Relaxed structures from a DFT study of an adatom of Si on free-standing monolayer h-BN

They can include metastable forms and reference structures, such as a clean host or a free molecule. Learned potentials proposed many of the starting structures, and made any amorphous part.

A slab (B81N81Si, charge +2), relaxed in HSE06:
163
Lattice="22.4557 0 0 -11.2278 19.4472 0 0 0 16" pbc="T T F"
B -1.247 2.224 7.123
N -1.247 3.609 7.108
N 0.003 5.762 7.149
B -1.247 6.494 7.135
N -1.247 7.92 7.13
N 1.25 7.922 7.148
B -2.498 8.648 7.135
B 0.003 8.648 7.134
N -4.992 10.083 7.145
N -2.496 10.082 7.13
N 0.001 10.082 7.129
N 2.497 10.083 7.142
B -3.744 10.805 7.135
B -1.247 10.805 7.126
B 1.25 10.805 7.133
B 3.745 10.802 7.147
N -6.239 12.243 7.147
N -3.744 12.244 7.131
N -1.247 12.243 7.123
N 1.249 12.244 7.129
N 3.744 12.243 7.144
B -4.99 12.963 7.136
B -2.495 12.965 7.125
B 0 12.965 7.124
B 2.495 12.963 7.134
N -4.992 14.406 7.134
N -2.496 14.406 7.125
N 0.001 14.406 7.124
N 2.497 14.406 7.131
B -6.235 15.121 7.14
B -3.741 15.125 7.129
B -1.247 15.126 7.126
B 1.246 15.125 7.128
B 3.74 15.121 7.137
N -6.24 16.567 7.136
N -3.744 16.567 7.134
N -1.247 16.567 7.132
N 1.249 16.567 7.133
N 3.745 16.567 7.134
B -7.475 17.28 7.141
B -4.984 17.286 7.14
B -2.493 17.287 7.137
B -0.002 17.287 7.136
B 2.49 17.286 7.138
B 4.98 17.28 7.139
N -9.973 18.723 7.113
N -2.495 18.729 7.147
N 0 18.729 7.147
N 7.478 18.723 7.112
B -11.173 19.415 7.126
B 8.678 19.415 7.125
B 2.526 0.002 7.168
B 5.006 0.004 7.169
B 7.492 0.003 7.157
B 9.98 0.003 7.151
B 12.469 0.003 7.156
B 14.955 0.004 7.169
B 17.434 0.002 7.168
N 4.991 1.443 7.191
N 7.486 1.442 7.168
N 9.98 1.442 7.161
N 12.475 1.442 7.169
N 14.97 1.443 7.192
B 3.765 2.171 7.223
B 6.249 2.167 7.183
B 8.736 2.165 7.167
B 11.225 2.165 7.167
B 13.712 2.167 7.184
B 16.196 2.171 7.225
N 1.247 3.599 7.247
N 3.745 3.603 7.227
N 6.24 3.603 7.191
N 8.734 3.603 7.172
N 11.227 3.603 7.173
N 13.721 3.603 7.192
N 16.216 3.603 7.229
B 0.018 4.347 7.163
B 2.516 4.336 7.22
B 5.004 4.329 7.202
B 7.492 4.326 7.18
B 9.98 4.325 7.172
B 12.469 4.326 7.181
B 14.957 4.329 7.204
B 17.445 4.336 7.223
B 19.943 4.347 7.164
N -2.498 5.761 7.15
N 2.498 5.762 7.187
N 4.993 5.763 7.189
N 7.487 5.763 7.177
N 9.98 5.763 7.173
N 12.474 5.763 7.18
N 14.968 5.763 7.192
N 17.463 5.762 7.19
B 1.259 6.494 7.163
B 3.754 6.489 7.18
B 6.245 6.486 7.178
B 8.735 6.484 7.173
B 11.226 6.484 7.174
B 13.716 6.486 7.181
B 16.207 6.489 7.183
B 18.702 6.494 7.165
N -3.745 7.922 7.15
N 3.745 7.922 7.164
N 6.24 7.923 7.17
N 8.734 7.922 7.172
N 11.227 7.922 7.174
N 13.721 7.923 7.173
N 16.216 7.922 7.167
B 2.501 8.647 7.151
B 4.995 8.644 7.163
B 7.488 8.641 7.17
B 9.98 8.64 7.174
B 12.473 8.641 7.173
B 14.965 8.644 7.167
B 17.46 8.647 7.154
N 4.992 10.083 7.157
N 7.486 10.082 7.172
N 9.98 10.082 7.18
N 12.475 10.082 7.174
N 14.969 10.083 7.161
B 6.24 10.799 7.165
B 8.733 10.796 7.181
B 11.227 10.796 7.182
B 13.721 10.799 7.168
B 16.216 10.802 7.15
N 6.239 12.243 7.166
N 8.733 12.242 7.192
N 11.227 12.242 7.193
N 13.722 12.243 7.169
B 9.98 12.949 7.205
B 4.99 12.957 7.154
B 7.485 12.952 7.183
B 12.476 12.952 7.185
B 14.971 12.957 7.157
N -7.487 14.404 7.155
N 4.992 14.404 7.152
N 7.487 14.403 7.191
N 9.98 14.402 7.231
N 12.474 14.403 7.194
B 6.233 15.11 7.168
B 8.731 15.1 7.225
B 11.23 15.101 7.226
B 13.727 15.11 7.17
N -8.734 16.564 7.156
N 6.24 16.564 7.154
B 7.472 17.258 7.168
B 12.489 17.258 7.169
N -7.484 18.729 7.155
N -4.99 18.729 7.155
N 2.495 18.729 7.154
N 4.989 18.729 7.155
N 2.493 1.441 7.25
N 17.468 1.441 7.252
B 1.295 2.188 7.304
B 18.666 2.188 7.307
N 18.714 3.599 7.25
N 8.734 16.567 7.252
N 11.227 16.567 7.253
B 9.98 17.232 7.307
N -0.025 1.426 7.354
N 19.986 1.426 7.356
N 9.98 18.756 7.356
Si 21.206 0.723 8.892

A slab (B81N81Si, charge +1, net moment 1 μB), relaxed in HSE06:
163
Lattice="22.4557 0 0 -11.2278 19.4472 0 0 0 16" pbc="T T F"
N -0.001 1.451 6.878
B 1.256 2.177 6.947
N -1.25 3.602 6.923
N 1.249 3.602 6.911
B -0.001 4.329 6.897
B 2.501 4.329 6.948
N -2.497 5.762 6.948
N 0 5.761 6.899
N 2.496 5.762 6.933
B -1.249 6.486 6.923
B 1.249 6.486 6.917
N -1.248 7.923 6.936
N 1.248 7.923 6.934
B 0 8.646 6.947
B 11.228 10.796 6.942
N 11.227 12.241 6.927
N 13.723 12.242 6.944
B 9.979 12.952 6.946
B 12.476 12.952 6.933
N 12.476 14.401 6.943
B 11.227 15.1 6.947
B -0.001 0.054 7.044
B -1.257 2.178 6.96
N 3.742 3.6 7.004
N 18.713 3.6 7.035
B -2.501 4.329 6.968
B 4.995 4.325 7.018
B 17.461 4.325 7.048
N 4.99 5.761 6.987
N 7.485 5.761 7.029
N 14.97 5.761 7.048
N 17.465 5.761 7.009
B -3.746 6.485 6.973
B 3.746 6.485 6.958
B 6.24 6.483 6.999
B 8.734 6.481 7.025
B 11.228 6.481 7.037
B 13.722 6.481 7.035
B 16.216 6.483 7.015
N -3.743 7.923 6.964
N 3.743 7.923 6.959
N 6.238 7.922 6.983
N 8.733 7.921 6.995
N 11.228 7.921 6.997
N 13.723 7.921 6.997
N 16.218 7.922 6.988
B -4.992 8.643 6.974
B -2.496 8.645 6.957
B 2.496 8.645 6.958
B 4.991 8.643 6.976
B 7.486 8.641 6.984
B 9.98 8.639 6.982
B 12.475 8.639 6.981
B 14.97 8.641 6.982
N -4.991 10.084 6.974
N -2.496 10.085 6.978
N 0 10.085 6.98
N 2.496 10.085 6.987
N 4.991 10.084 6.989
N 7.485 10.082 6.977
N 9.98 10.081 6.957
N 12.475 10.081 6.951
N 14.97 10.082 6.963
B -6.238 10.802 6.971
B -3.743 10.805 6.988
B -1.248 10.806 6.997
B 1.248 10.806 7.004
B 3.743 10.805 7.006
B 6.238 10.802 6.992
B 8.732 10.797 6.964
B 13.723 10.797 6.95
N -6.239 12.245 6.983
N -3.744 12.246 7.016
N -1.248 12.246 7.037
N 1.248 12.246 7.047
N 3.744 12.246 7.044
N 6.239 12.245 7.016
N 8.732 12.242 6.966
B -4.991 12.964 7.018
B -2.496 12.966 7.047
B 7.485 12.959 7.006
B 14.971 12.959 6.974
N -7.488 14.406 7.008
N 7.488 14.405 7.047
N 9.979 14.401 6.958
B 8.732 15.112 7.033
B 13.724 15.112 7.004
N 11.227 16.555 6.983
N 2.488 1.439 7.087
N 4.987 1.442 7.129
N 7.483 1.442 7.141
N 19.967 1.44 7.113
B 3.751 2.169 7.072
B 6.242 2.165 7.112
B 8.735 2.163 7.134
B 18.705 2.169 7.106
N 6.237 3.601 7.066
N 8.732 3.601 7.101
N 11.228 3.601 7.12
N 13.723 3.602 7.122
N 16.219 3.602 7.1
B 7.488 4.323 7.065
B 9.981 4.322 7.092
B 12.475 4.322 7.101
B 14.968 4.323 7.091
N 9.98 5.761 7.053
N 12.475 5.761 7.06
B 0 12.966 7.065
B 2.496 12.966 7.07
B 4.991 12.964 7.054
N -4.994 14.408 7.058
N -2.497 14.407 7.089
N 0 14.407 7.109
N 2.497 14.407 7.117
N 4.994 14.407 7.102
B -6.238 15.123 7.063
B -3.743 15.126 7.096
B -1.248 15.127 7.119
B 1.248 15.127 7.134
B 3.743 15.126 7.135
B 6.238 15.123 7.108
N -8.739 16.566 7.086
N -6.245 16.569 7.124
N -3.747 16.568 7.136
N 8.739 16.566 7.117
B 9.981 17.247 7.123
B 12.475 17.247 7.107
B -7.482 17.284 7.148
B -4.989 17.288 7.145
B 2.517 0.02 7.21
B 4.997 0.006 7.165
B 7.488 0.003 7.158
B 9.981 0.002 7.17
B 12.475 0.002 7.185
B 14.968 0.003 7.195
B 17.46 0.006 7.208
B 19.94 0.02 7.238
N 9.98 1.441 7.157
N 12.476 1.442 7.171
N 14.972 1.442 7.177
N 17.469 1.442 7.17
B 11.228 2.162 7.151
B 13.721 2.163 7.158
B 16.213 2.165 7.15
N -1.249 16.568 7.152
N 1.249 16.568 7.168
N 3.747 16.568 7.176
N 6.245 16.569 7.171
B -2.495 17.288 7.153
B 0 17.288 7.169
B 2.495 17.288 7.183
B 4.989 17.288 7.19
B 7.482 17.284 7.187
N -7.495 18.73 7.203
N -4.995 18.729 7.162
N -2.497 18.729 7.166
N 0 18.728 7.181
N 2.497 18.729 7.195
N 4.995 18.729 7.207
N 7.496 18.73 7.242
N -10.01 18.726 7.306
N 10.012 18.726 7.32
Si 11.243 18.66 9.122

A slab (B81N81Si, net moment 2 μB), relaxed in HSE06:
163
Lattice="22.4557 0 0 -11.2278 19.4472 0 0 0 16" pbc="T T F"
B 7.486 0 6.723
B 9.98 0 6.713
B 12.475 0 6.723
N 7.485 1.441 6.723
N 9.98 1.441 6.713
N 12.475 1.441 6.723
B 6.238 2.161 6.736
B 8.733 2.161 6.718
B 11.228 2.161 6.717
B 13.723 2.161 6.735
N 6.238 3.601 6.733
N 8.733 3.601 6.719
N 11.228 3.601 6.718
N 13.723 3.601 6.732
B 4.991 4.322 6.742
B 7.486 4.322 6.725
B 9.98 4.322 6.718
B 12.475 4.322 6.724
B 14.97 4.322 6.741
N 2.495 5.762 6.749
N 4.99 5.762 6.734
N 7.485 5.762 6.724
N 9.98 5.762 6.72
N 12.475 5.762 6.724
N 14.97 5.762 6.734
N 17.465 5.762 6.749
B -3.743 6.482 6.749
B 1.248 6.482 6.749
B 3.743 6.483 6.738
B 6.238 6.482 6.728
B 8.733 6.482 6.723
B 11.228 6.482 6.723
B 13.723 6.482 6.728
B 16.218 6.483 6.738
N -3.743 7.923 6.736
N -1.247 7.923 6.739
N 1.248 7.923 6.736
N 3.743 7.923 6.731
N 6.238 7.923 6.727
N 8.733 7.923 6.726
N 11.228 7.923 6.726
N 13.723 7.923 6.727
N 16.218 7.923 6.731
B -4.99 8.643 6.731
B -2.495 8.643 6.734
B 0 8.643 6.734
B 2.495 8.643 6.731
B 4.99 8.643 6.729
B 7.485 8.643 6.729
B 9.98 8.643 6.729
B 12.475 8.643 6.729
B 14.97 8.643 6.729
N -4.99 10.084 6.726
N -2.495 10.084 6.725
N 0 10.084 6.725
N 2.495 10.084 6.726
N 4.99 10.084 6.73
N 7.485 10.084 6.735
N 9.98 10.083 6.738
N 12.475 10.084 6.735
N 14.971 10.084 6.73
B -6.238 10.804 6.728
B -3.743 10.804 6.723
B -1.247 10.804 6.722
B 1.248 10.804 6.723
B 3.743 10.804 6.728
B 6.238 10.804 6.736
B 8.733 10.803 6.744
B 11.228 10.803 6.744
B 13.723 10.804 6.736
N -6.238 12.245 6.73
N -3.743 12.245 6.72
N -1.247 12.244 6.716
N 1.248 12.245 6.72
N 3.743 12.245 6.73
N 6.238 12.244 6.745
N 13.723 12.244 6.745
B -7.485 12.965 6.743
B -4.99 12.965 6.726
B -2.495 12.965 6.716
B 0 12.965 6.716
B 2.495 12.965 6.725
B 4.99 12.965 6.742
N -4.99 14.405 6.727
N -2.495 14.405 6.713
N 0 14.405 6.713
N 2.496 14.405 6.727
B -6.238 15.126 6.744
B -3.743 15.126 6.72
B -1.247 15.126 6.712
B 1.248 15.126 6.719
B 3.743 15.126 6.743
N -6.238 16.566 6.75
N -3.743 16.566 6.72
N -1.247 16.566 6.71
N 1.248 16.566 6.719
N 3.743 16.566 6.749
B -4.99 17.286 6.734
B -2.495 17.286 6.714
B 0 17.286 6.713
B 2.495 17.286 6.733
N -4.99 18.727 6.735
N -2.495 18.727 6.714
N 0 18.727 6.713
N 2.495 18.727 6.734
B 2.499 0.001 6.822
B 4.991 0 6.756
B 14.969 0 6.755
B 17.462 0.001 6.822
N 2.496 1.441 6.811
N 4.991 1.441 6.754
N 14.97 1.441 6.753
N 17.465 1.441 6.811
B 1.251 2.164 6.826
B 3.744 2.161 6.775
B 16.217 2.161 6.774
B 18.71 2.164 6.826
N -1.247 3.601 6.811
N 1.248 3.602 6.789
N 3.743 3.602 6.759
N 16.218 3.602 6.759
N 18.713 3.602 6.789
B -2.496 4.322 6.789
B 0.001 4.322 6.789
B 2.496 4.322 6.765
B 17.465 4.322 6.765
N -2.495 5.762 6.762
N 0 5.762 6.762
B -1.247 6.482 6.755
N 8.733 12.244 6.76
N 11.228 12.244 6.76
B 7.485 12.964 6.763
B 9.98 12.963 6.777
B 12.476 12.964 6.763
N -7.485 14.405 6.754
N 4.991 14.405 6.753
N 7.485 14.404 6.785
N 9.98 14.404 6.813
N 12.476 14.404 6.785
B -8.732 15.125 6.782
B 6.238 15.125 6.782
B 8.732 15.121 6.824
B 11.229 15.121 6.825
N -8.733 16.566 6.804
N 6.238 16.566 6.803
B -7.484 17.287 6.779
B 4.99 17.287 6.779
N -7.484 18.727 6.781
N 4.989 18.727 6.78
N 0.002 1.444 6.879
N 19.959 1.444 6.879
B -1.247 2.164 6.865
N 8.731 16.563 6.877
N 11.23 16.563 6.878
B -9.977 17.285 6.861
B 7.482 17.285 6.86
N -9.977 18.727 6.877
N 7.482 18.727 6.876
B 0.023 0.013 6.98
B 19.937 0.013 6.98
B 9.98 17.259 6.98
N 9.98 18.727 7.109
Si 9.98 18.725 9.29

A slab (B81N81Si, charge -1, net moment 1 μB), relaxed in r2SCAN+rVV10:
163
Lattice="22.4948 0 0 -11.2474 19.4811 0 0 0 16" pbc="T T F"
N -1.249 12.266 6.647
B -3.744 6.49 6.738
B -1.247 6.49 6.74
N -3.747 7.936 6.7
N -1.248 7.937 6.688
N 1.251 7.937 6.705
N 3.75 7.937 6.742
N 16.248 7.937 6.735
B -4.996 8.657 6.709
B -2.497 8.656 6.679
B 0.001 8.656 6.68
B 2.5 8.657 6.709
N -4.998 10.102 6.699
N -2.499 10.101 6.659
N 0.001 10.101 6.654
N 2.5 10.101 6.686
N 4.999 10.101 6.745
B -6.248 10.825 6.735
B -3.748 10.823 6.676
B -1.249 10.822 6.65
B 1.251 10.822 6.664
B 3.75 10.822 6.714
N -6.248 12.267 6.748
N -3.748 12.266 6.678
N 1.25 12.266 6.66
N 3.749 12.265 6.717
B -4.999 12.989 6.721
B -2.499 12.988 6.666
B 0.001 12.987 6.655
B 2.5 12.987 6.692
N -4.997 14.43 6.742
N -2.499 14.43 6.68
N 0 14.43 6.666
N 2.499 14.429 6.704
B -3.75 15.153 6.722
B -1.25 15.152 6.68
B 1.251 15.152 6.692
N -3.748 16.594 6.749
N -1.249 16.594 6.702
N 1.249 16.594 6.711
B -2.501 17.316 6.736
B 0 17.316 6.715
N 0 18.759 6.738
B 7.495 -0.002 6.81
B 9.997 -0.001 6.758
B 12.499 -0.001 6.758
N 7.499 1.442 6.828
N 9.998 1.442 6.777
N 12.498 1.442 6.772
N 14.998 1.442 6.814
B 8.746 2.163 6.805
B 11.248 2.163 6.778
B 13.751 2.162 6.791
B 16.254 2.16 6.848
N 8.749 3.607 6.811
N 11.249 3.607 6.788
N 13.749 3.607 6.789
N 16.249 3.607 6.816
B -2.491 4.322 6.839
B 7.496 4.327 6.828
B 9.998 4.328 6.8
B 12.5 4.328 6.787
B 15.002 4.326 6.791
B 17.504 4.324 6.812
N -2.497 5.772 6.76
N 0.002 5.774 6.778
N 2.5 5.773 6.8
N 4.999 5.772 6.814
N 7.499 5.772 6.814
N 9.999 5.772 6.804
N 12.499 5.772 6.789
N 14.999 5.772 6.772
N 17.499 5.771 6.761
B 1.25 6.49 6.759
B 3.747 6.491 6.785
B 6.247 6.492 6.803
B 8.748 6.493 6.809
B 11.249 6.494 6.8
B 13.75 6.493 6.779
B 16.251 6.491 6.755
N 6.249 7.937 6.783
N 8.749 7.937 6.81
N 11.249 7.937 6.809
N 13.749 7.937 6.778
B 4.998 8.657 6.756
B 7.498 8.659 6.799
B 9.999 8.66 6.819
B 12.499 8.66 6.802
B 14.999 8.659 6.758
N 7.499 10.101 6.806
N 9.999 10.102 6.839
N 12.499 10.102 6.82
N 14.998 10.102 6.762
B 6.249 10.824 6.783
B 8.749 10.826 6.839
B 11.249 10.828 6.85
B 13.748 10.827 6.805
N 6.248 12.265 6.797
N 13.748 12.267 6.831
B -7.498 12.992 6.805
B 5 12.988 6.767
N -7.496 14.432 6.836
N 4.997 14.429 6.787
B -6.249 15.155 6.806
B 3.75 15.152 6.755
N -6.245 16.594 6.842
N 3.747 16.593 6.775
B -5.001 17.317 6.81
B 2.501 17.315 6.75
B 5.001 17.315 6.84
N -4.997 18.758 6.84
N -2.499 18.759 6.763
N 2.499 18.758 6.767
B 3.752 19.479 6.811
N 5.001 1.443 6.934
N 17.496 1.442 6.911
B 6.243 2.161 6.874
B 18.759 2.159 6.944
N -1.246 3.61 6.9
N 1.251 3.613 6.93
N 3.75 3.609 6.918
N 6.249 3.607 6.86
N 18.748 3.608 6.86
B 0.003 4.325 6.871
B 2.495 4.325 6.883
B 4.994 4.325 6.864
N 8.748 12.266 6.87
N 11.249 12.267 6.888
B 7.498 12.99 6.853
B 9.999 12.995 6.913
B 12.498 12.995 6.887
N 7.495 14.427 6.887
N 12.499 14.431 6.938
B -8.749 15.161 6.914
B 6.249 15.153 6.857
N 6.244 16.592 6.887
B -7.5 17.32 6.931
N 4.996 18.757 6.851
B -6.254 19.479 6.917
B 6.251 19.478 6.925
B 3.738 2.158 6.993
N 9.997 14.43 6.972
B 8.746 15.155 6.966
B 11.25 15.165 7.009
N -8.744 16.596 6.967
N 8.738 16.587 7.027
B 7.497 17.316 6.981
N -7.493 18.758 6.972
N 7.486 18.755 7.003
N 2.505 1.447 7.112
N 19.995 1.449 7.058
B -1.229 2.16 7.065
B 1.235 2.161 7.091
N 11.252 16.591 7.109
B -9.991 17.338 7.115
B -8.759 19.472 7.115
B 19.981 0.002 7.162
N 0.004 1.47 7.221
B 9.991 17.305 7.187
N -9.974 18.753 7.25
N 9.978 18.75 7.259
B 0.015 0.016 7.649
Si 10.198 18.909 9.353

A slab (B81N81Si, charge -1, net moment 3 μB), relaxed in r2SCAN+rVV10:
163
Lattice="22.4948 0 0 -11.2474 19.4811 0 0 0 16" pbc="T T F"
N 0.001 1.447 6.328
N -9.994 18.758 6.331
N 9.995 18.758 6.323
B 0 0 6.403
B 2.493 -0.002 6.386
N 2.5 1.443 6.386
N 19.996 1.443 6.381
B -1.244 2.159 6.383
B 1.245 2.159 6.384
B 3.742 2.16 6.435
B 18.755 2.16 6.433
N -1.249 3.609 6.41
N 1.25 3.609 6.411
B -2.494 4.325 6.449
B 0.001 4.324 6.433
B 2.496 4.325 6.45
B 11.248 15.162 6.436
N -8.746 16.595 6.414
N 8.748 16.595 6.412
N 11.248 16.595 6.385
B -9.999 17.324 6.386
B -7.502 17.319 6.437
B 7.504 17.319 6.435
B 10 17.324 6.383
N -7.497 18.759 6.414
N 7.498 18.759 6.411
B 8.756 19.479 6.382
B 4.993 -0.001 6.452
B 7.496 -0.001 6.499
B 9.997 -0.001 6.523
B 12.499 -0.001 6.523
B 15.001 -0.001 6.5
B 17.503 -0.001 6.451
N 4.999 1.443 6.452
N 7.498 1.443 6.498
N 9.998 1.443 6.521
N 12.498 1.443 6.522
N 14.998 1.443 6.499
N 17.498 1.443 6.452
B 6.244 2.162 6.483
B 8.746 2.163 6.514
B 11.248 2.163 6.525
B 13.75 2.163 6.515
B 16.253 2.162 6.483
N 3.749 3.607 6.451
N 6.248 3.607 6.49
N 8.748 3.607 6.516
N 11.248 3.607 6.525
N 13.748 3.607 6.517
N 16.248 3.607 6.491
N 18.748 3.607 6.451
B 4.995 4.326 6.482
B 7.496 4.327 6.509
B 9.997 4.328 6.525
B 12.499 4.328 6.525
B 15.001 4.327 6.51
B 17.502 4.326 6.482
N -2.498 5.773 6.476
N 0.001 5.773 6.465
N 2.5 5.773 6.476
N 4.999 5.772 6.497
N 7.498 5.772 6.516
N 9.998 5.772 6.527
N 12.498 5.772 6.527
N 14.998 5.772 6.517
N 17.498 5.772 6.497
B -3.745 6.491 6.498
B -1.248 6.491 6.484
B 1.249 6.491 6.485
B 3.747 6.491 6.497
B 6.247 6.492 6.513
B 8.747 6.494 6.525
B 11.248 6.494 6.529
B 13.749 6.493 6.525
B 16.25 6.492 6.513
N -3.748 7.937 6.513
N -1.249 7.938 6.506
N 1.25 7.938 6.507
N 3.749 7.937 6.513
N 6.249 7.937 6.52
N 8.749 7.937 6.526
N 11.248 7.937 6.527
N 13.748 7.937 6.526
N 16.248 7.937 6.521
B -4.996 8.658 6.522
B -2.497 8.657 6.518
B 0.001 8.657 6.516
B 2.499 8.657 6.518
B 4.998 8.658 6.522
B 7.498 8.659 6.525
B 9.998 8.66 6.526
B 12.499 8.66 6.526
B 14.999 8.659 6.524
N -4.997 10.102 6.526
N -2.498 10.102 6.528
N 0.001 10.102 6.529
N 2.5 10.102 6.529
N 4.999 10.102 6.526
N 7.499 10.102 6.522
N 9.998 10.102 6.518
N 12.498 10.102 6.518
N 14.998 10.102 6.521
B -6.247 10.825 6.523
B -3.748 10.823 6.529
B -1.249 10.823 6.533
B 1.25 10.823 6.534
B 3.75 10.823 6.53
B 6.249 10.825 6.523
B 8.749 10.826 6.516
B 11.248 10.827 6.512
B 13.748 10.826 6.515
N -6.247 12.267 6.515
N -3.748 12.266 6.529
N -1.249 12.266 6.538
N 1.25 12.266 6.538
N 3.75 12.266 6.531
N 6.249 12.266 6.516
N 8.749 12.267 6.5
N 11.248 12.267 6.493
N 13.748 12.267 6.5
B -7.498 12.991 6.5
B -4.998 12.989 6.519
B -2.499 12.988 6.534
B 0.001 12.988 6.54
B 2.501 12.988 6.535
B 5 12.989 6.521
B 7.5 12.991 6.501
B 9.999 12.994 6.485
B 12.498 12.994 6.485
N -7.497 14.431 6.479
N -4.997 14.431 6.509
N -2.498 14.43 6.531
N 0.001 14.43 6.539
N 2.5 14.43 6.532
N 4.999 14.431 6.51
N 7.498 14.431 6.48
N 9.998 14.432 6.454
N 12.498 14.432 6.454
B -8.749 15.158 6.453
B -6.25 15.155 6.487
B -3.75 15.153 6.518
B -1.249 15.152 6.535
B 1.251 15.152 6.536
B 3.751 15.153 6.519
B 6.251 15.155 6.488
B 8.751 15.158 6.452
N -6.247 16.595 6.469
N -3.748 16.595 6.509
N -1.249 16.595 6.53
N 1.25 16.595 6.531
N 3.75 16.595 6.51
N 6.249 16.595 6.469
B -5.001 17.317 6.487
B -2.5 17.316 6.52
B 0.001 17.316 6.531
B 2.502 17.316 6.521
B 5.003 17.317 6.488
N -4.998 18.759 6.478
N -2.499 18.759 6.514
N 0.001 18.759 6.527
N 2.5 18.759 6.516
N 5 18.759 6.479
Si 11.18 19.461 9.677

A slab (B81N81Si, charge -1, net moment 1 μB), relaxed in HSE06:
163
Lattice="22.4557 0 0 -11.2278 19.4472 0 0 0 16" pbc="T T F"
N -2.495 10.084 6.638
N 0 10.084 6.631
B -1.248 10.803 6.627
B 1.248 10.803 6.645
N -1.248 12.245 6.623
N 1.248 12.244 6.639
B -2.496 12.965 6.648
B 0 12.965 6.632
N 0 14.405 6.643
N -2.493 5.761 6.733
N 0.001 5.764 6.749
N 17.467 5.761 6.749
B -3.738 6.478 6.719
B -1.245 6.478 6.713
B 1.247 6.479 6.736
N -3.742 7.922 6.683
N -1.247 7.923 6.663
N 1.248 7.923 6.684
N 3.743 7.923 6.741
N 16.219 7.923 6.743
B -4.989 8.642 6.706
B -2.494 8.641 6.658
B 0.001 8.641 6.657
B 2.495 8.641 6.697
N -4.99 10.084 6.698
N 2.495 10.084 6.673
B -6.238 10.806 6.747
B -3.743 10.804 6.665
B 3.743 10.804 6.712
N -3.743 12.245 6.668
N 3.742 12.244 6.712
B -4.991 12.967 6.722
B 2.496 12.965 6.677
N -4.99 14.405 6.744
N -2.495 14.405 6.664
N 2.494 14.404 6.687
B -3.745 15.127 6.715
B -1.249 15.126 6.662
B 1.248 15.125 6.671
B 3.743 15.125 6.745
N -3.742 16.565 6.745
N -1.248 16.566 6.688
N 1.247 16.565 6.693
B -2.497 17.286 6.731
B 0 17.286 6.702
B 2.496 17.286 6.736
N -0.001 18.726 6.734
B 7.481 -0.002 6.818
B 9.979 -0.001 6.763
B 12.476 -0.001 6.756
N 7.485 1.44 6.843
N 9.98 1.44 6.795
N 12.476 1.44 6.781
N 14.971 1.439 6.807
B 8.73 2.159 6.827
B 11.228 2.159 6.798
B 13.726 2.159 6.797
B 16.226 2.157 6.835
N 8.733 3.601 6.844
N 11.228 3.601 6.82
N 13.724 3.601 6.804
N 16.22 3.6 6.807
N 18.715 3.601 6.833
B -2.487 4.314 6.809
B 0.002 4.317 6.841
B 9.98 4.32 6.837
B 12.477 4.32 6.817
B 14.975 4.319 6.799
B 17.473 4.316 6.795
N 2.495 5.763 6.782
N 4.989 5.762 6.823
N 7.485 5.762 6.848
N 9.981 5.762 6.846
N 12.476 5.762 6.825
N 14.972 5.762 6.787
B 3.74 6.479 6.781
B 6.235 6.481 6.827
B 8.732 6.482 6.849
B 11.229 6.482 6.841
B 13.726 6.482 6.808
B 16.222 6.48 6.758
N 6.237 7.923 6.809
N 8.733 7.923 6.85
N 11.229 7.923 6.849
N 13.724 7.923 6.811
B 4.989 8.642 6.768
B 7.484 8.644 6.833
B 12.477 8.645 6.839
B 14.972 8.644 6.78
N 4.99 10.084 6.757
N 7.485 10.084 6.837
N 14.971 10.085 6.786
B 6.237 10.805 6.804
B 13.724 10.808 6.833
N -6.237 12.245 6.76
N 6.236 12.244 6.815
B -7.486 12.97 6.824
B 4.99 12.965 6.771
N 4.988 14.404 6.787
B -6.239 15.129 6.816
N -6.235 16.565 6.85
N 3.741 16.564 6.763
B -4.993 17.287 6.813
B 4.991 17.285 6.831
N -4.989 18.726 6.845
N -2.495 18.726 6.765
N 2.494 18.726 6.757
N 4.987 18.725 6.838
B 3.745 19.445 6.8
N 4.991 1.44 6.934
N 17.466 1.439 6.89
B 6.231 2.157 6.885
B 18.726 2.155 6.92
N -1.245 3.603 6.869
N 1.248 3.606 6.901
N 3.742 3.602 6.907
N 6.237 3.601 6.875
B 2.49 4.317 6.863
B 4.984 4.317 6.869
B 7.482 4.319 6.856
B 9.98 8.645 6.858
N 9.98 10.085 6.873
N 12.476 10.085 6.854
B 8.733 10.808 6.871
B 11.228 10.809 6.882
N 8.732 12.245 6.897
N 11.228 12.246 6.915
N 13.724 12.246 6.857
B 7.484 12.967 6.874
B 9.98 12.973 6.938
B 12.475 12.973 6.912
N -7.484 14.406 6.853
N 7.481 14.403 6.904
B -8.734 15.135 6.932
B 6.237 15.126 6.862
N 6.233 16.563 6.886
B -7.488 17.29 6.938
B -6.244 19.445 6.919
B 6.24 19.444 6.909
N 19.959 1.446 7.035
B -1.227 2.156 7.04
B 3.73 2.155 6.983
N 9.979 14.405 6.994
N 12.477 14.407 6.96
B 8.73 15.129 6.983
B 11.229 15.139 7.029
N -8.729 16.567 6.98
N 8.722 16.559 7.038
B 7.484 17.286 6.982
N -7.481 18.725 6.973
N 7.473 18.723 6.994
B 19.947 0.002 7.148
N 2.498 1.445 7.095
B 1.232 2.158 7.068
N 11.231 16.564 7.123
B -9.975 17.309 7.123
B -8.745 19.438 7.109
N 0.003 1.468 7.201
B 9.972 17.278 7.194
N -9.958 18.722 7.247
N 9.957 18.718 7.27
B 0.013 0.02 7.647
Si 10.214 18.91 9.377
